Relaxed point defects in Gd3Ga5O12 (Ia-3d)

Each is one defect in a periodic cell, named by the atoms that it adds and removes. Nearby atoms may have rearranged, and its site needn't be the most stable one. Unless it was free, the lattice is the bulk crystal's, which may come from another functional.

One interstitial O atom (Ga20Gd12O49), relaxed in r2SCAN with the lattice free:
81
Lattice="6.1979 6.2029 -6.1785 6.1894 6.2449 6.2121 6.204 -6.2175 6.1701" pbc="T T T"
Ga 6.209 6.201 -6.139
O 6.854 4.375 -3.181
Gd 7.73 6.425 -2.985
O 9.581 4.951 -2.483
Gd 6.196 3.018 -1.542
O 8.66 2.744 -1.27
O 3.784 3.456 -1.235
O 9.961 8.984 -1.225
O 8.045 6.611 -0.617
O 11.722 4.352 -0.371
Ga 6.193 -0.012 0.004
Gd 3.09 1.549 0.016
Ga 9.315 1.556 0.005
Gd 9.255 4.672 -0.01
Ga 9.304 7.793 0.035
O 6.851 4.353 0.325
O 5.519 1.836 0.383
O 11.697 10.566 0.356
O 1.851 -0.358 0.701
O 8.053 0.365 0.659
O 10.532 6.56 0.673
O 9.943 2.785 1.24
Ga 6.187 3.121 1.537
Gd 12.379 3.133 1.547
Ga 12.198 9.192 1.453
O 5.839 -0.684 1.839
O 12.028 0.731 1.843
O 12.743 5.564 1.86
O 9.666 -1.244 2.426
O 3.466 1.304 2.441
O 8.914 4.977 2.444
O 13.761 9.463 2.487
O 7.429 2.462 2.737
O 4.954 3.813 2.737
O 11.088 8.601 2.762
Ga 9.299 -3.107 3.095
Ga 4.622 -0.012 3.061
Gd 7.742 0.009 3.089
Ga 10.83 0.042 3.086
Ga 9.274 3.126 3.103
Ga 7.739 6.235 3.133
Gd 10.823 6.202 3.118
Ga 13.952 6.232 3.097
O 7.473 -2.431 3.444
O 13.632 2.538 3.467
O 11.125 3.796 3.453
O 9.609 1.29 3.743
O 15.148 4.983 3.778
O 8.923 7.486 3.799
O 5.82 0.641 4.304
O 11.955 -0.442 4.427
O 6.551 5.572 4.388
O 12.748 6.889 4.357
Ga 6.249 -3.104 4.648
Gd 6.2 3.131 4.616
Ga 12.364 3.161 4.667
O 8.619 3.488 4.978
O 8.063 -0.357 5.51
O 10.528 5.879 5.552
O 16.751 6.595 5.563
O 6.89 -4.349 5.845
O 11.716 1.925 5.877
O 13.065 4.399 5.85
Ga 9.322 -1.545 6.173
Ga 6.186 -0.016 6.152
Ga 12.371 0.034 6.213
Gd 9.3 1.568 6.196
Ga 9.278 4.682 6.241
Gd 15.487 4.695 6.194
O 6.799 1.813 6.459
O 10.537 -0.343 6.883
O 8.637 -2.733 7.423
O 14.845 2.784 7.444
O 10.014 3.48 7.451
Gd 12.417 3.135 7.743
O 12.756 0.68 8.043
O 9.004 1.23 8.617
Ga 9.31 -3.051 9.27
Gd 10.861 0.002 9.291
Ga 9.43 3.1 9.317
O 11.206 2.45 9.667
